Relaxed structures from a DFT study of amorphous Al3Y; melt-quenched

They can include metastable forms, forms that only their symmetry keeps from distorting, and reference structures, such as a clean host or a free molecule. Many lattices were held, and may come from another functional. Learned potentials proposed many of the starting structures, and made any amorphous part.

A cell of the glass (105 Al and 35 Y atoms), relaxed in PBEsol with its volume free:
140
Lattice="14.1134 0 0 0 14.1134 0 0 0 14.1134" pbc="T T T"
Al 2.238 2.259 0.017
Y 0.776 4.886 0.02
Al 10.699 1.569 0.065
Al 13.476 2.046 0.211
Al 6.75 4.928 0.167
Y 4.057 6.579 0.227
Y 7.729 2.018 0.322
Al 4.414 3.63 0.305
Al 5.042 11.555 0.385
Al 13.454 7.463 0.635
Al 8.471 10.988 0.595
Al 0.649 9.885 0.778
Al 12.164 13.393 0.84
Y 4.743 0.594 1.006
Al 2.361 11.964 0.96
Al 11.907 4.369 1.149
Y 6.294 8.806 1.092
Al 9.271 8.388 1.221
Al 3.347 9.443 1.215
Y 11.556 10.227 1.784
Al 1.707 7.131 1.928
Y 9.318 13.567 2.146
Y 1.382 0.426 2.219
Al 9.925 2.745 2.224
Y 8.772 5.619 2.156
Al 13.942 12.036 2.169
Al 5.936 3.121 2.358
Al 11.593 6.885 2.417
Al 6.494 12.233 2.384
Al 12.109 1.299 2.651
Al 5.735 5.847 2.742
Al 0.006 3.194 2.84
Y 2.984 4.199 2.994
Al 13.821 8.564 3.032
Al 3.979 7.817 3.143
Al 8.319 10.3 3.095
Al 3.935 12.698 3.118
Al 13.977 5.753 3.33
Al 6.784 0.676 3.446
Y 1.869 10.533 3.719
Al 11.674 12.735 3.669
Al 4.128 1.33 3.903
Al 7.152 7.896 3.852
Al 8.13 3.025 4.013
Al 9.86 8.14 3.953
Y 11.434 4.257 4.35
Y 5.453 10.266 4.379
Al 14.072 13.339 4.718
Al 1.639 2.03 4.786
Al 5.628 3.824 4.777
Al 1.679 7.281 4.773
Al 13.082 10.719 4.78
Al 7.733 12.546 4.768
Y 10.131 0.84 5.035
Al 13.156 1.763 5.047
Al 7.504 5.67 5.073
Al 2.522 13.646 5.284
Y 10.105 10.787 5.383
Y 12.6 7.622 5.463
Y 4.552 6.523 5.728
Al 5.146 13.71 5.865
Al 9.887 6.415 5.993
Al 3.402 3.51 6.08
Y 0.486 4.475 6.124
Al 7.511 0.87 6.186
Al 0.926 9.458 6.346
Al 3.29 11.214 6.252
Y 8.874 3.556 6.842
Al 6.25 11.501 6.905
Al 0.752 12.071 6.916
Y 7.544 8.294 7.04
Al 5.912 2.599 7.114
Al 11.853 2.58 7.12
Al 4.61 9.225 7.29
Al 8.788 12.812 7.326
Y 11.999 13.07 7.299
Al 12.57 10.094 7.366
Al 11.845 5.343 7.499
Y 0.662 1 7.574
Al 3.672 1.452 7.75
Al 6.643 5.252 7.66
Al 2.33 7.654 7.67
Al 3.005 5.218 8.046
Al 10.782 8.067 7.973
Al 9.862 1.033 8.116
Al 3.215 13.084 8.173
Al 9.99 10.581 8.326
Al 9.157 5.947 8.61
Al 4.965 6.886 8.733
Al 0.407 5.838 8.795
Al 14.029 8.33 8.819
Y 6.137 14.036 8.859
Al 13.514 3.427 9.117
Y 2.143 10.4 9.054
Al 2.088 3.154 9.244
Al 7.342 10.998 9.166
Al 10.488 3.542 9.449
Al 7.946 2.269 9.532
Al 12.286 1.17 9.636
Al 13.951 12.833 9.631
Y 5.099 3.587 9.685
Al 5.255 9.206 9.931
Al 4.662 11.786 10.044
Al 8.845 13.531 10.041
Al 11.606 6.555 10.11
Al 6.967 5.938 10.334
Al 3.568 1.046 10.419
Y 8.731 8.336 10.397
Y 12.116 9.848 10.404
Al 11.457 12.825 10.452
Al 9.497 11.105 10.809
Y 2.726 6.828 10.853
Al 2.207 12.888 10.868
Al 0.604 4.657 11.142
Al 9.455 5.398 11.263
Al 0.742 9.387 11.41
Y 0.725 1.614 11.453
Al 9.746 1.731 11.625
Al 7.313 0.485 11.812
Al 7.435 3.546 11.805
Al 13.671 7.005 11.846
Al 2.942 3.757 11.969
Y 12.046 3.685 12.071
Al 5.174 5.156 12.108
Y 6.849 10.959 12.079
Al 5.732 7.894 12.156
Al 12.271 0.518 12.302
Al 4.889 13.269 12.269
Al 5.193 2.023 12.395
Y 3.414 10.25 12.445
Y 14.014 12.167 12.828
Al 10.004 9.655 12.958
Y 9.935 12.94 12.993
Al 8.089 7.118 13.212
Al 12.747 9.416 13.165
Y 11.039 6.849 13.325
Al 2.448 13.875 13.283
Al 1.657 7.871 13.418
Al 9.473 4.223 13.664
Al 7.167 13.223 14.081

A cell of the glass (105 Al and 35 Y atoms), relaxed in PBEsol with its volume free:
140
Lattice="14.1128 0 0 0 14.1128 0 0 0 14.1128" pbc="T T T"
Al 0.946 13.672 0.079
Y 7.865 4.979 0.289
Al 11.24 11.009 0.517
Y 8.954 8.823 0.606
Y 11.989 3.558 0.717
Al 6.037 7.431 0.802
Al 9.213 1.935 0.865
Al 6.46 11.622 0.927
Al 13.43 6.151 0.983
Al 0.678 2.041 1.125
Y 4.154 4.379 1.143
Al 4.615 1.385 1.226
Al 1.972 6.487 1.248
Al 6.942 0.125 1.41
Y 0.109 11.237 1.385
Y 12.174 0.029 1.502
Al 10.622 6.22 1.553
Al 6.816 2.722 1.815
Al 0.252 8.422 1.933
Y 3.787 12.786 1.968
Al 0.879 4.307 2.181
Al 8.705 11.145 2.339
Al 9.336 13.696 2.498
Al 8.097 7.136 2.636
Al 3.938 7.442 2.606
Al 2.591 9.825 2.636
Al 11.716 8.711 2.69
Al 0.999 14.085 2.697
Al 2.74 2.06 3.081
Al 10.65 2.148 3.064
Al 5.924 5.76 3.122
Y 5.938 9.557 3.204
Al 11.343 11.453 3.178
Al 6.551 12.608 3.522
Y 8.489 4.252 3.712
Al 11.54 4.473 3.738
Al 5.41 3.113 3.926
Y 13.718 6.345 4.048
Al 1.734 11.91 3.983
Y 3.03 4.904 4.222
Al 10.255 6.66 4.158
Al 13.341 12.865 4.21
Y 13.804 2.429 4.273
Al 4.74 0.504 4.376
Al 11.064 0.036 4.476
Y 7.938 1.082 4.64
Y 9.463 9.481 4.713
Al 4.374 11.869 4.84
Y 13.908 9.738 4.886
Al 8.816 12.351 4.937
Al 7.472 7.242 5.106
Al 4.731 7.266 5.274
Al 3.092 9.694 5.327
Al 1.409 0.158 5.406
Al 10.818 2.671 5.663
Al 2.004 7.304 5.716
Al 6.19 5.051 5.854
Al 11.627 7.878 5.941
Al 6.787 10.446 5.947
Al 2.663 2.497 5.991
Al 11.29 11.625 5.952
Al 6.257 13.142 6.278
Al 0.946 4.905 6.389
Al 12.943 0.577 6.474
Al 12.417 4.941 6.467
Al 2.137 11.97 6.585
Y 5.675 2.293 6.815
Y 9.365 5.447 6.794
Al 13.719 12.049 6.881
Al 10.193 0.307 6.954
Al 3.77 14.05 7.013
Al 13.819 7.372 7.132
Al 8.789 2.645 7.372
Al 3.818 8.308 7.52
Al 9.535 8.463 7.539
Al 7.767 0.362 7.731
Y 3.697 5.09 7.795
Al 1.379 9.704 7.778
Y 6.651 7.858 7.945
Y 8.762 11.621 7.917
Al 0.794 2.927 8.042
Y 4.55 11.222 7.967
Y 12.165 9.888 8.236
Al 11.504 6.798 8.429
Al 11.823 13.074 8.489
Al 3.251 2.002 8.588
Y 11.917 2.548 8.58
Al 6.822 4.703 8.588
Al 1.794 7.185 8.611
Y 0.957 14.067 8.568
Al 6.317 13.19 9.488
Al 8.86 6.566 9.592
Al 7.06 1.999 9.671
Y 13.893 5.363 9.711
Al 9.135 3.634 9.8
Al 2.147 11.52 9.766
Al 9.014 9.363 9.926
Al 6.532 10.142 9.927
Y 9.561 0.399 10.131
Al 0.378 9.101 10.232
Al 13.6 11.781 10.231
Al 5.158 6.151 10.268
Al 3.684 13.845 10.267
Al 2.514 3.715 10.395
Al 10.996 5.285 10.503
Y 3.629 8.816 10.457
Al 0.429 2.216 10.61
Al 10.86 11.626 10.621
Al 12.6 0.375 10.679
Al 4.841 2.256 10.752
Al 2.421 6.191 10.949
Al 8.189 12.045 10.947
Y 11.509 8.215 11.112
Al 4.615 11.416 11.255
Al 7.039 4.497 11.459
Al 1.076 13.52 11.496
Al 12.394 3.34 11.663
Y 7.174 7.652 11.963
Al 4.271 4.452 12.277
Al 1.707 10.648 12.283
Al 8.112 1.755 12.37
Al 9.667 10.159 12.408
Al 9.852 3.765 12.509
Al 12.634 5.893 12.605
Al 13.144 10.344 12.572
Y 5.914 13.736 12.631
Al 6.967 10.564 12.71
Y 2.812 1.573 12.817
Al 10.94 1.219 12.85
Al 12.467 12.894 12.9
Al 9.992 6.455 12.965
Y 0.804 7.926 12.962
Al 13.647 1.459 13.057
Y 1.042 4.38 13.058
Al 3.886 6.945 13.12
Al 3.163 12.683 13.12
Al 5.852 2.66 13.371
Y 9.158 12.948 13.657
Y 4.175 9.83 14.048
Al 12.055 8.382 14.102

A cell of the glass (105 Al and 35 Y atoms), relaxed in PBEsol with its volume free:
140
Lattice="14.117 0 0 0 14.117 0 0 0 14.117" pbc="T T T"
Al 11.33 12.096 0.014
Al 8.965 7.719 0.132
Al 5.857 4.701 0.445
Al 11.113 6.1 0.465
Y 1.583 9.384 0.542
Al 12.472 3.254 0.573
Al 6.32 7.407 0.571
Al 0.834 4.755 0.654
Al 7.707 2.933 0.865
Al 2.872 12.201 1.068
Al 8.743 12.474 1.061
Al 10.053 3.773 1.22
Y 3.491 6.315 1.211
Al 5.836 12.751 1.152
Al 3.532 0.584 1.344
Y 10.742 0.751 1.296
Y 11.783 9.041 1.354
Y 13.834 12.147 1.667
Y 4.75 9.94 1.915
Y 0.387 1.663 1.95
Al 7.655 0.597 2.06
Al 0.279 7.051 2.097
Y 8.106 9.646 2.163
Y 7.982 5.719 2.419
Y 5.398 2.579 2.591
Al 2.43 3.835 2.732
Al 10.87 11.929 2.724
Al 13.71 4.635 2.993
Al 11.06 5.315 3.068
Al 5.576 7.585 3.297
Al 11.951 2.557 3.415
Al 2.596 8.154 3.389
Al 14.112 9.375 3.436
Al 2.12 10.943 3.412
Al 10.072 7.852 3.493
Al 7.452 12.305 3.486
Al 2.906 1.533 3.77
Al 4.543 5.16 3.781
Al 12.603 14.095 3.813
Y 8.965 2.859 3.966
Y 4.455 12.954 3.986
Al 1.244 13.614 4.023
Al 9.591 14.005 4.055
Al 1.774 5.803 4.403
Al 11.628 9.914 4.446
Al 6.749 0.756 4.594
Al 6.381 10.15 4.677
Al 13.701 11.65 4.841
Y 12.715 6.988 4.916
Al 7.725 7.81 4.912
Al 9.02 10.506 4.999
Al 6.841 4.613 5.115
Al 3.895 9.733 5.133
Al 9.614 5.838 5.165
Y 0.486 2.93 5.257
Al 11.665 4.144 5.609
Al 11.149 12.521 5.693
Y 4.372 3.024 5.998
Al 2.568 0.528 6.15
Y 4.908 6.821 6.238
Y 1.482 8.259 6.321
Al 10.253 8.371 6.366
Y 2.134 11.704 6.479
Y 10.684 1.462 6.638
Y 7.972 12.939 6.629
Al 5.195 0.073 6.829
Al 5.241 11.463 6.82
Y 13.794 13.996 6.753
Al 7.435 2.021 6.851
Al 2.179 5.141 6.939
Al 9.117 4.037 7.014
Al 13.482 5.255 7.375
Al 8.059 6.497 7.369
Y 7.379 9.32 7.542
Al 9.941 10.817 7.566
Y 12.962 10.89 7.731
Al 6.36 4.508 7.819
Al 2.003 2.543 7.884
Al 10.863 6.223 7.947
Al 13.075 7.892 7.881
Al 3.949 9.179 7.975
Al 13.373 2.343 8.239
Al 10.858 13.136 8.291
Al 11.18 3.638 8.659
Al 3.347 0.338 8.777
Al 5.524 2.16 8.76
Al 1.357 9.74 9.002
Al 3.621 11.641 9.04
Al 1.497 6.897 9.076
Al 5.766 7.307 9.105
Al 10.495 8.772 9.123
Al 1.285 12.778 9.072
Al 5.97 12.986 9.246
Al 0.742 4.304 9.513
Y 3.816 4.743 9.456
Al 8.159 11.467 9.46
Al 13.014 13.719 9.66
Y 8.39 2.93 9.866
Al 8.629 13.993 9.872
Al 8.754 6.796 10.038
Al 10.926 1.117 10.183
Al 13.123 6.423 10.236
Al 12.849 9.186 10.239
Y 1.191 1.471 10.547
Al 6.599 5.231 10.498
Al 3.554 7.742 10.62
Y 5.556 10.065 10.615
Al 10.742 4.943 10.817
Al 13.959 11.491 10.835
Al 12.803 3.006 10.931
Y 10.903 11.5 10.933
Al 6.319 0.881 11.013
Al 3.994 2.177 10.977
Al 8.503 9.473 11.123
Al 2.649 10.501 11.392
Al 0.925 8.544 11.581
Y 3.729 13.363 11.585
Al 6.766 7.539 11.865
Y 1.592 5.708 12.027
Y 10.93 7.759 12.02
Al 6.095 3.327 12.212
Al 4.63 5.724 12.396
Y 7.267 12.535 12.427
Al 9.981 13.87 12.539
Al 10.62 2.577 12.582
Y 12.893 0.231 12.666
Al 12.689 5.103 12.653
Al 8.159 1.589 12.771
Y 8.521 5.068 12.824
Al 0.385 2.86 13.017
Al 13.093 10.252 13.04
Al 4.183 8.423 13.147
Al 1.179 12.043 13.081
Al 4.493 11.122 13.304
Al 6.786 9.743 13.494
Al 9.492 10.262 13.502
Al 1.666 0.443 13.609
Al 13.611 7.404 13.639
Al 5.708 0.994 13.849
Y 3.312 3.114 13.752

A cell of the glass (144 Al and 48 Y atoms), relaxed in PBEsol with the lattice free:
192
Lattice="6.2301 10.7622 9.1547 6.2228 -10.7584 9.1553 12.4521 0.0045 -9.1545" pbc="T T T"
Al 11.075 -0.792 -5.721
Al 13.83 -0.793 -5.722
Al 12.452 1.598 -5.722
Al 14.186 -4.578 -3.432
Y 9.339 -1.785 -3.433
Y 15.565 -1.783 -3.433
Al 12.452 -1.589 -3.433
Al 7.603 0.798 -3.433
Al 11.074 0.801 -3.432
Al 13.83 0.8 -3.433
Y 12.455 3.596 -3.433
Al 15.567 3.793 -3.433
Al 14.186 -6.172 -1.144
Al 16.942 -6.172 -1.144
Al 9.338 -3.783 -1.144
Al 15.564 -3.782 -1.144
Y 12.45 -3.587 -1.144
Al 4.848 -0.795 -1.144
Al 7.604 -0.795 -1.145
Al 11.075 -0.792 -1.144
Al 13.83 -0.793 -1.145
Al 17.301 -0.79 -1.144
Al 6.226 1.595 -1.145
Al 12.453 1.598 -1.144
Y 9.338 1.792 -1.144
Y 15.565 1.795 -1.144
Al 10.719 4.586 -1.145
Al 14.19 4.589 -1.144
Al 16.945 4.589 -1.144
Al 15.567 6.979 -1.144
Al 17.297 -9.957 1.145
Y 12.451 -7.164 1.145
Y 18.678 -7.162 1.145
Al 15.564 -6.969 1.145
Al 7.96 -4.58 1.145
Al 10.716 -4.581 1.144
Al 14.186 -4.578 1.145
Al 16.942 -4.579 1.145
Y 3.113 -1.787 1.144
Y 9.34 -1.785 1.144
Y 15.566 -1.783 1.145
Al 6.226 -1.592 1.145
Al 12.452 -1.589 1.145
Al 18.678 -1.587 1.145
Al 1.377 0.796 1.144
Al 4.848 0.799 1.145
Al 7.603 0.798 1.144
Al 11.075 0.801 1.145
Al 13.83 0.801 1.144
Al 17.3 0.803 1.145
Y 6.228 3.594 1.144
Y 12.454 3.596 1.145
Y 18.68 3.598 1.145
Al 9.341 3.789 1.144
Al 15.567 3.792 1.145
Al 10.718 6.179 1.144
Al 14.189 6.183 1.145
Al 16.944 6.182 1.144
Y 15.569 8.977 1.145
Al 18.682 9.173 1.145
Al 12.449 -9.163 3.434
Y 15.561 -8.967 3.434
Al 7.961 -6.173 3.434
Al 10.716 -6.174 3.433
Al 14.187 -6.172 3.434
Al 16.942 -6.173 3.433
Al 20.413 -6.169 3.434
Al 3.112 -3.786 3.433
Al 9.339 -3.783 3.433
Al 15.564 -3.782 3.433
Y 6.224 -3.589 3.433
Y 12.451 -3.587 3.434
Y 18.676 -3.585 3.434
Al 4.849 -0.795 3.433
Al 7.604 -0.795 3.433
Al 11.075 -0.792 3.434
Al 13.83 -0.793 3.433
Al 17.301 -0.79 3.434
Al 20.056 -0.791 3.433
Al 6.226 1.595 3.433
Al 12.453 1.598 3.433
Al 18.679 1.6 3.433
Y 3.112 1.79 3.433
Y 9.338 1.792 3.433
Y 15.565 1.794 3.434
Al 4.493 4.584 3.433
Al 7.963 4.586 3.433
Al 10.719 4.586 3.433
Al 14.19 4.589 3.434
Al 16.945 4.589 3.433
Al 20.416 4.591 3.434
Al 9.341 6.976 3.433
Al 15.567 6.979 3.433
Y 12.453 7.173 3.434
Y 18.68 7.175 3.434
Al 13.833 9.967 3.433
Al 11.071 -9.959 5.722
Y 6.225 -7.166 5.722
Y 12.451 -7.165 5.722
Al 9.338 -6.97 5.722
Al 15.564 -6.969 5.722
Al 4.489 -4.583 5.722
Al 7.96 -4.58 5.722
Al 10.716 -4.581 5.722
Al 14.186 -4.579 5.722
Al 16.942 -4.579 5.722
Al 20.412 -4.575 5.722
Y 9.34 -1.785 5.722
Y 15.566 -1.783 5.722
Y 21.792 -1.781 5.722
Al 6.226 -1.592 5.722
Al 12.452 -1.589 5.722
Al 18.678 -1.587 5.722
Al 4.848 0.799 5.722
Al 7.603 0.798 5.721
Al 11.075 0.801 5.722
Al 13.83 0.8 5.722
Al 17.3 0.803 5.723
Al 20.056 0.802 5.722
Y 6.228 3.594 5.722
Y 12.454 3.596 5.722
Y 18.681 3.598 5.722
Al 9.341 3.789 5.722
Al 15.567 3.792 5.722
Al 21.794 3.794 5.722
Al 4.493 6.178 5.721
Al 7.963 6.18 5.722
Al 10.718 6.179 5.722
Al 14.189 6.182 5.722
Al 16.945 6.181 5.722
Y 9.343 8.975 5.722
Al 12.455 9.17 5.722
Al 6.223 -9.165 8.011
Y 9.335 -8.968 8.011
Al 7.961 -6.173 8.011
Al 10.716 -6.174 8.01
Al 14.187 -6.172 8.011
Al 9.338 -3.783 8.01
Al 15.564 -3.782 8.011
Y 6.224 -3.589 8.011
Y 12.451 -3.587 8.011
Y 18.676 -3.585 8.011
Al 7.604 -0.795 8.01
Al 11.075 -0.792 8.011
Al 13.83 -0.793 8.01
Al 17.301 -0.79 8.011
Al 20.056 -0.791 8.01
Al 23.527 -0.788 8.011
Al 6.226 1.595 8.011
Al 12.453 1.598 8.011
Al 18.679 1.6 8.011
Y 9.338 1.792 8.011
Y 15.565 1.794 8.011
Y 21.791 1.796 8.011
Al 7.964 4.586 8.011
Al 10.719 4.586 8.01
Al 14.19 4.589 8.011
Al 16.946 4.588 8.011
Al 9.341 6.976 8.01
Y 6.228 7.171 8.011
Y 12.454 7.173 8.011
Al 7.608 9.965 8.01
Al 9.338 -6.971 10.3
Al 7.96 -4.58 10.3
Al 10.716 -4.581 10.299
Al 14.186 -4.578 10.3
Y 9.339 -1.785 10.299
Y 15.565 -1.784 10.3
Al 12.452 -1.589 10.3
Al 18.678 -1.588 10.3
Al 7.604 0.798 10.299
Al 11.074 0.801 10.3
Al 13.83 0.8 10.299
Al 17.301 0.803 10.3
Al 20.056 0.802 10.299
Y 12.455 3.596 10.3
Al 9.341 3.789 10.299
Al 15.568 3.792 10.3
Al 7.963 6.18 10.3
Al 10.719 6.179 10.299
Al 9.339 -3.784 12.588
Y 12.45 -3.587 12.588
Al 11.075 -0.792 12.588
Al 13.83 -0.793 12.588
Al 17.301 -0.791 12.589
Al 12.453 1.598 12.588
Y 9.338 1.792 12.588
Y 15.565 1.794 12.589
Al 10.719 4.585 12.588
Al 12.452 -1.59 14.877
Al 11.075 0.801 14.877
Al 13.83 0.8 14.877
